Relaxed point defects in LiTaO2 (P63/mmc)

Each is one defect in a periodic cell, named by the atoms that it adds and removes. Nearby atoms may have rearranged, and its site needn't be the most stable one. Unless it was free, the lattice is the bulk crystal's, which may come from another functional.

One interstitial H atom (HLi14O28Ta14), relaxed in r2SCAN with the lattice free:
57
Lattice="5.7979 5.0211 0 1.4495 -7.5317 0 0 0 -10.5113" pbc="T T T"
O 1.45 -4.182 -9.24
O 4.347 -4.184 -9.24
O 2.901 -1.674 -9.24
O 5.798 -1.673 -9.24
O 1.45 0.838 -9.24
O 4.349 0.838 -9.241
O 5.798 3.348 -9.24
Ta 1.45 -5.858 -7.907
Ta 2.899 -3.347 -7.907
Ta 5.799 -3.346 -7.907
Ta 1.449 -0.836 -7.907
Ta 4.35 -0.836 -7.907
Ta 2.899 1.674 -7.907
Ta 5.798 1.675 -7.907
O 1.45 -4.182 -6.574
O 4.347 -4.184 -6.574
O 2.901 -1.674 -6.574
O 5.798 -1.673 -6.574
O 1.45 0.838 -6.574
O 4.349 0.838 -6.573
O 5.798 3.348 -6.574
Li 2.886 -5.013 -5.291
Li 1.463 -2.501 -5.291
Li 4.35 -2.525 -5.291
Li 0 0.001 -5.283
Li 2.897 -0.012 -5.296
Li 5.811 0.005 -5.296
Li 4.339 2.52 -5.296
O 1.451 -5.841 -4.008
O 5.784 -3.354 -4.008
O 2.899 -3.347 -3.991
O 1.463 -0.845 -4.008
O 4.339 -0.834 -4
O 2.906 1.682 -4
O 5.802 1.665 -4
Ta 1.456 -4.194 -2.652
Ta 4.355 -4.172 -2.652
Ta 2.887 -1.673 -2.652
Ta 5.73 -1.637 -2.652
H 0 0.001 -2.652
Ta 4.349 0.838 -2.652
Ta 1.515 0.879 -2.652
Ta 5.801 3.271 -2.652
O 1.451 -5.841 -1.296
O 5.784 -3.354 -1.296
O 2.899 -3.347 -1.312
O 1.463 -0.845 -1.296
O 4.339 -0.834 -1.303
O 2.906 1.682 -1.303
O 5.802 1.665 -1.303
Li 2.886 -5.013 -0.012
Li 1.463 -2.501 -0.012
Li 4.35 -2.525 -0.012
Li 0 0.001 -0.02
Li 2.897 -0.012 -0.007
Li 5.811 0.005 -0.007
Li 4.339 2.52 -0.007

One interstitial He atom (HeLi18O36Ta18), relaxed in r2SCAN with the lattice free:
73
Lattice="-4.3406 -7.5314 -0.03 -8.6813 -0.0001 -0.0001 0.0001 -0.042 -10.5845" pbc="T T T"
Li -11.564 -5.059 -10.585
Li -8.68 -5.07 -10.586
Li -5.795 -5.059 -10.585
Li -10.126 -2.554 -10.571
Li -7.233 -2.554 -10.57
Li -4.339 -2.552 -10.553
Li -8.68 -0.05 -10.565
Li -5.783 -0.042 -10.552
Li -2.895 -0.042 -10.552
O -11.566 -6.747 -9.301
O -8.68 -6.749 -9.283
O -5.794 -6.746 -9.301
O -10.136 -4.241 -9.291
O -7.224 -4.241 -9.291
O -4.339 -4.218 -9.286
O -8.68 -1.727 -9.291
O -5.779 -1.72 -9.262
O -2.899 -1.72 -9.262
Ta -10.126 -5.912 -7.956
Ta -7.233 -5.912 -7.956
Ta -4.339 -5.903 -7.991
Ta -8.68 -3.417 -7.976
Ta -5.784 -3.398 -7.939
Ta -2.894 -3.398 -7.939
Ta -7.236 -0.898 -7.941
Ta -4.339 -0.888 -7.917
Ta -1.442 -0.898 -7.941
O -8.68 -1.821 -6.694
O -11.572 -6.73 -6.641
O -8.68 -6.746 -6.611
O -5.788 -6.73 -6.641
O -4.339 -4.262 -6.599
O -10.122 -4.238 -6.615
O -7.238 -4.238 -6.615
O -5.797 -1.728 -6.586
O -2.881 -1.728 -6.586
Li -4.339 -6.644 -5.485
Li -10.143 -7.545 -5.275
Li -7.216 -7.545 -5.274
Li -8.68 -5.042 -5.297
Li -7.261 -2.449 -5.268
Li -1.417 -2.449 -5.268
Li -11.432 -4.84 -5.249
Li -5.928 -4.84 -5.249
Li -4.339 -2.483 -5.247
He -8.68 -0.553 -5.199
O -10.13 -5.84 -3.97
O -7.23 -5.84 -3.97
O -8.68 -3.318 -3.959
O -4.339 -5.802 -3.931
O -5.786 -3.327 -3.946
O -2.892 -3.327 -3.946
O -7.163 -0.844 -3.875
O -4.339 -0.826 -3.927
O -1.515 -0.844 -3.875
Ta -11.567 -6.687 -2.619
Ta -8.68 -6.681 -2.627
Ta -5.793 -6.687 -2.619
Ta -10.123 -4.171 -2.616
Ta -7.236 -4.171 -2.616
Ta -4.339 -4.17 -2.603
Ta -8.68 -1.659 -2.599
Ta -5.778 -1.666 -2.58
Ta -2.9 -1.666 -2.58
O -4.339 -5.853 -1.286
O -10.122 -5.848 -1.288
O -7.237 -5.848 -1.288
O -8.68 -3.342 -1.278
O -5.789 -3.349 -1.266
O -2.889 -3.349 -1.266
O -7.232 -0.83 -1.255
O -1.446 -0.83 -1.255
O -4.339 -0.824 -1.249

One interstitial N atom (Li18NO36Ta18), relaxed in r2SCAN with the lattice free:
73
Lattice="4.3543 7.5419 0 4.3543 -7.5419 -0.0001 0 0.0001 -10.6499" pbc="T T T"
Li 1.557 2.571 -10.614
Li 7.155 2.571 -10.614
Li 4.356 7.418 -10.614
O 2.902 -1.681 -9.317
O 5.81 -1.681 -9.317
O 4.356 0.838 -9.317
O 2.902 3.347 -9.324
O 5.809 3.347 -9.324
O 4.356 5.865 -9.324
O 4.356 -4.126 -9.235
O 1.511 0.801 -9.235
O 7.2 0.801 -9.235
Ta 4.356 -5.869 -7.978
Ta 2.905 -3.349 -7.968
Ta 5.807 -3.349 -7.968
Ta 1.459 -0.844 -7.968
Ta 4.356 -0.841 -7.987
Ta 7.253 -0.844 -7.968
Ta 2.91 1.669 -7.968
Ta 5.802 1.669 -7.968
Ta 4.356 4.187 -7.993
O 2.913 3.353 -6.654
O 5.799 3.353 -6.654
O 4.356 5.853 -6.654
O 4.356 -4.191 -6.639
O 2.907 -1.678 -6.645
O 5.805 -1.678 -6.645
O 1.455 0.833 -6.639
O 4.356 0.832 -6.645
O 7.257 0.833 -6.639
Li 4.356 -2.504 -5.356
Li 2.916 -0.01 -5.356
Li 5.796 -0.01 -5.356
Li 1.455 2.512 -5.373
Li 7.257 2.512 -5.373
Li 4.356 7.536 -5.373
Li 1.453 -2.517 -5.347
Li 4.356 2.511 -5.347
Li 2.904 5.025 -5.347
O 4.356 -5.869 -4.132
O 2.875 -3.33 -4.075
O 5.836 -3.33 -4.075
O 1.46 -0.879 -4.075
O 7.251 -0.879 -4.075
O 2.941 1.685 -4.075
O 5.771 1.685 -4.075
O 4.356 -0.841 -4.047
O 4.356 4.187 -4.037
Ta 4.356 -4.173 -2.798
Ta 1.47 0.824 -2.798
Ta 7.241 0.824 -2.798
Ta 2.902 -1.681 -2.721
Ta 5.81 -1.681 -2.721
Ta 4.356 0.837 -2.721
Ta 2.905 3.349 -2.724
Ta 5.807 3.349 -2.724
Ta 4.356 5.862 -2.724
N 4.356 -5.869 -1.661
O 2.914 -3.363 -1.403
O 5.798 -3.363 -1.403
O 1.451 -0.83 -1.403
O 4.356 -0.841 -1.39
O 7.261 -0.83 -1.403
O 2.893 1.669 -1.403
O 5.819 1.669 -1.403
O 4.356 4.187 -1.375
O 4.356 -5.869 -0.309
Li 4.356 -2.559 -0.038
Li 1.461 -2.513 -0.03
Li 7.251 -2.513 -0.03
Li 2.868 0.017 -0.038
Li 5.844 0.017 -0.038
Li 4.356 2.502 -0.03

One interstitial F atom (FLi18O36Ta18, net moment 0.7 μB), relaxed in r2SCAN with the lattice free:
73
Lattice="4.363 7.5585 0.0049 4.3631 -7.5587 -0.0045 -0.0005 -0.0064 -10.6351" pbc="T T T"
Li 4.356 -7.537 -10.62
Li 2.922 -5.055 -10.618
Li 5.79 -5.054 -10.618
O 2.893 -1.69 -9.399
O 5.819 -1.69 -9.399
O 4.356 0.847 -9.398
O 4.356 -4.241 -9.32
O 1.415 0.854 -9.319
O 7.297 0.854 -9.318
O 2.904 3.356 -9.348
O 5.808 3.357 -9.348
O 4.356 5.872 -9.347
Ta 4.356 -0.844 -8.07
Ta 2.902 -3.341 -8.049
Ta 5.81 -3.341 -8.049
Ta 1.469 -0.857 -8.049
Ta 7.243 -0.857 -8.049
Ta 2.923 1.663 -8.047
Ta 5.789 1.663 -8.047
Ta 4.356 4.195 -8.011
Ta 4.356 -5.885 -7.902
O 4.356 -3.932 -6.768
O 1.685 0.697 -6.77
O 7.027 0.696 -6.77
O 2.904 -1.684 -6.734
O 5.808 -1.684 -6.734
O 4.356 0.833 -6.733
O 2.899 3.353 -6.681
O 5.812 3.353 -6.68
O 4.356 5.876 -6.679
F 4.356 -5.892 -5.807
Li 4.357 -2.519 -5.35
Li 2.904 0.001 -5.349
Li 5.811 0.001 -5.348
Li 4.356 2.532 -5.347
Li 1.512 2.564 -5.28
Li 7.199 2.566 -5.281
Li 2.91 5.031 -5.346
Li 5.802 5.03 -5.346
Li 4.357 7.464 -5.284
O 2.911 -3.371 -3.975
O 5.803 -3.372 -3.975
O 1.436 -0.817 -3.974
O 4.357 -0.834 -4.004
O 7.278 -0.818 -3.974
O 2.882 1.688 -3.972
O 5.832 1.688 -3.972
O 4.357 4.205 -3.989
O 4.357 -5.868 -3.698
Ta 2.903 -1.674 -2.659
Ta 5.811 -1.674 -2.659
Ta 4.357 0.845 -2.658
Ta 4.357 -4.187 -2.579
Ta 1.452 0.843 -2.579
Ta 7.261 0.843 -2.578
Ta 2.903 3.365 -2.64
Ta 5.811 3.365 -2.64
Ta 4.357 5.884 -2.639
O 2.894 -3.334 -1.301
O 5.82 -3.334 -1.301
O 1.461 -0.852 -1.301
O 7.252 -0.852 -1.301
O 4.357 -0.835 -1.331
O 2.924 1.681 -1.299
O 5.79 1.681 -1.299
O 4.357 4.204 -1.317
O 4.357 -5.875 -1.217
Li 4.356 -2.493 -0.038
Li 7.268 -2.517 -0.028
Li 2.921 -0.007 -0.038
Li 5.791 -0.007 -0.038
Li 4.357 2.526 -0.024
Li 5.809 5.041 -0.023

One interstitial Cu atom (CuLi18O36Ta18), relaxed in r2SCAN with the lattice free:
73
Lattice="4.3724 7.4917 0.0579 4.3733 -7.4922 -0.0581 0.0001 -0.0808 -10.6612" pbc="T T T"
Li 5.832 -4.799 -10.604
Li 3.532 -0.301 -10.555
Li 8.133 -0.301 -10.554
O 4.379 -4.178 -9.364
O 2.936 -1.675 -9.344
O 5.833 -1.667 -9.344
O 4.388 0.817 -9.32
O 7.277 0.817 -9.32
O 2.913 3.314 -9.306
O 5.832 3.315 -9.315
O 4.355 5.817 -9.286
O 1.46 0.91 -9.196
Ta 4.36 -5.835 -7.988
Ta 2.917 -3.351 -8.013
Ta 5.833 -3.346 -7.998
Ta 1.46 -0.855 -7.97
Ta 4.38 -0.861 -7.967
Ta 7.285 -0.861 -7.967
Ta 5.832 1.643 -7.965
Ta 4.376 4.141 -7.955
Ta 2.933 1.657 -7.93
O 4.367 -4.176 -6.66
O 2.913 -1.698 -6.649
O 5.833 -1.696 -6.639
O 1.46 0.809 -6.606
O 4.385 0.809 -6.617
O 7.28 0.809 -6.617
O 2.926 3.316 -6.602
O 5.832 3.307 -6.622
O 4.379 5.794 -6.591
Li 5.833 -5.025 -5.384
Li 4.377 -2.547 -5.362
Li 2.919 -0.047 -5.349
Li 5.833 -0.04 -5.337
Li 4.382 2.461 -5.32
Li 7.283 2.461 -5.32
Li 2.915 4.945 -5.304
Li 5.832 4.948 -5.314
Li 4.373 7.445 -5.292
O 4.367 -5.88 -4.107
O 2.922 -3.398 -4.079
O 5.833 -3.391 -4.07
O 1.46 -0.903 -4.086
O 4.383 -0.894 -4.061
O 7.282 -0.894 -4.061
O 2.926 1.612 -4.049
O 5.833 1.609 -4.031
O 4.371 4.094 -4.021
Ta 1.46 0.773 -2.761
Ta 4.374 -4.227 -2.74
Ta 2.929 -1.741 -2.748
Ta 5.833 -1.731 -2.722
Ta 4.379 0.771 -2.706
Ta 7.286 0.771 -2.706
Ta 2.918 3.265 -2.682
Ta 5.832 3.266 -2.675
Ta 4.363 5.75 -2.69
O 4.35 -5.899 -1.418
O 2.923 -3.399 -1.383
O 5.833 -3.401 -1.369
O 1.46 -1.002 -1.447
O 4.392 -0.918 -1.366
O 7.273 -0.918 -1.366
O 2.943 1.593 -1.36
O 5.833 1.587 -1.334
O 4.37 4.093 -1.325
Cu 1.46 0.372 -0.218
Li 4.371 -2.578 -0.068
Li 2.908 -4.981 -0.046
Li 5.833 0.046 -0.02
Li 4.383 2.51 0.012
Li 2.922 4.914 -0.01
Li 5.832 4.959 0.027

One interstitial C atom (CLi18O36Ta18), relaxed in r2SCAN with the lattice free:
73
Lattice="4.3635 7.5563 0.0513 4.3634 -7.5563 -0.0513 -0.0001 -0.072 -10.5787" pbc="T T T"
Li 4.365 -2.677 -10.561
Li 1.473 -2.595 -10.592
Li 7.257 -2.595 -10.592
Li 1.718 2.411 -10.488
Li 7.012 2.411 -10.488
Li 4.365 7.345 -10.517
O 2.912 -1.711 -9.255
O 5.818 -1.711 -9.255
O 1.468 0.812 -9.236
O 4.365 0.813 -9.246
O 7.262 0.812 -9.236
O 2.91 3.332 -9.225
O 5.82 3.332 -9.225
O 4.365 5.845 -9.225
O 4.365 -4.14 -9.131
Ta 4.365 -5.896 -7.949
Ta 2.908 -3.379 -7.899
Ta 5.822 -3.379 -7.899
Ta 1.455 -0.868 -7.924
Ta 4.365 -0.87 -7.918
Ta 7.275 -0.868 -7.924
Ta 2.911 1.644 -7.897
Ta 5.819 1.644 -7.897
Ta 4.365 4.166 -7.891
O 4.365 -4.232 -6.572
O 2.903 -1.706 -6.58
O 5.827 -1.706 -6.58
O 1.454 0.797 -6.579
O 4.365 0.797 -6.575
O 7.276 0.797 -6.579
O 2.922 3.321 -6.552
O 5.808 3.321 -6.553
O 4.365 5.839 -6.552
Li 2.934 -5.091 -5.314
Li 5.795 -5.091 -5.314
Li 4.365 -2.567 -5.305
Li 0.002 -0.034 -5.31
Li 2.912 -0.048 -5.305
Li 5.817 -0.048 -5.305
Li 4.365 2.478 -5.274
Li 2.927 4.998 -5.267
Li 5.803 4.997 -5.268
O 4.365 -5.92 -4.083
O 2.918 -3.422 -3.983
O 5.812 -3.422 -3.983
O 1.455 -0.94 -4.029
O 4.365 -0.901 -4.003
O 7.275 -0.94 -4.029
O 2.936 1.664 -3.99
O 5.794 1.664 -3.99
O 4.365 4.14 -3.967
Ta 2.895 -1.736 -2.694
Ta 5.835 -1.736 -2.694
Ta 1.471 0.757 -2.703
Ta 4.365 0.794 -2.663
Ta 7.259 0.757 -2.703
Ta 4.365 -4.243 -2.616
Ta 2.927 3.303 -2.639
Ta 5.803 3.303 -2.639
Ta 4.365 5.808 -2.644
C 4.365 -6.106 -1.488
O 2.844 -3.341 -1.386
O 5.886 -3.341 -1.386
O 1.483 -0.939 -1.375
O 4.365 -0.911 -1.354
O 7.247 -0.939 -1.375
O 2.938 1.623 -1.318
O 5.792 1.623 -1.318
O 4.365 4.137 -1.307
O 4.365 -5.136 -0.601
Li 2.918 -0.032 -0.014
Li 5.812 -0.032 -0.014
Li 4.365 2.49 0.011

One interstitial B atom (BLi18O36Ta18, net moment 1 μB), relaxed in r2SCAN with the lattice free:
73
Lattice="4.3605 7.5525 -0.0003 4.3697 -7.5579 -0.0317 0.0382 -0.0224 -10.6212" pbc="T T T"
Li 2.972 -5.062 -10.636
Li 4.4 -2.589 -10.636
O 4.403 -4.239 -9.39
O 5.846 -1.696 -9.363
O 1.538 0.781 -9.373
O 7.282 0.792 -9.363
O 2.983 3.284 -9.373
O 4.403 5.831 -9.354
O 2.967 -1.724 -9.335
O 4.417 0.787 -9.345
O 5.867 3.299 -9.335
Ta 4.435 -5.96 -8.072
Ta 5.909 -3.406 -8.072
Ta 2.916 -3.381 -7.969
Ta 1.5 -0.873 -8.039
Ta 4.413 -0.878 -8.016
Ta 7.313 -0.884 -8.039
Ta 2.964 1.626 -8.027
Ta 5.857 1.624 -8.016
Ta 4.397 4.144 -8.039
O 5.888 -1.705 -6.694
O 2.908 -1.62 -6.727
O 1.523 0.749 -6.703
O 4.414 0.789 -6.683
O 7.311 0.76 -6.694
O 3.004 3.313 -6.703
O 5.748 3.298 -6.727
O 4.409 5.827 -6.699
B 4.504 -4.298 -6.649
O 3.604 -3.778 -5.889
Li 5.866 -0.049 -5.351
Li 1.681 -2.667 -5.313
Li 2.932 -0.077 -5.329
Li 1.699 2.357 -5.309
Li 4.424 2.506 -5.329
Li 3.004 4.998 -5.339
Li 4.425 7.459 -5.339
Li 4.605 -2.344 -5.246
Li 7.223 2.191 -5.246
O 4.357 -5.9 -3.996
O 5.818 -3.369 -3.996
O 1.46 -0.863 -3.976
O 4.36 -0.863 -3.995
O 7.271 -0.86 -4.014
O 2.916 1.654 -3.999
O 5.818 1.663 -3.995
O 4.368 4.174 -3.977
O 2.839 -3.336 -3.803
Ta 5.823 -1.701 -2.659
Ta 4.363 0.819 -2.661
Ta 7.275 0.815 -2.659
Ta 4.356 -4.212 -2.646
Ta 2.901 -1.688 -2.604
Ta 1.45 0.823 -2.649
Ta 2.903 3.339 -2.649
Ta 5.803 3.339 -2.604
Ta 4.359 5.856 -2.645
O 4.376 -5.903 -1.334
O 2.909 -3.376 -1.269
O 5.83 -3.384 -1.334
O 7.281 -0.865 -1.337
O 1.447 -0.844 -1.3
O 4.375 -0.847 -1.316
O 5.812 1.642 -1.316
O 2.911 1.657 -1.326
O 4.345 4.175 -1.3
Li 2.92 -0.007 -0.031
Li 5.816 -0.02 -0.034
Li 1.45 2.501 -0.027
Li 4.357 2.482 -0.031
Li 2.914 5.015 -0.033
Li 5.82 5.013 -0.025
Li 4.365 7.528 -0.033
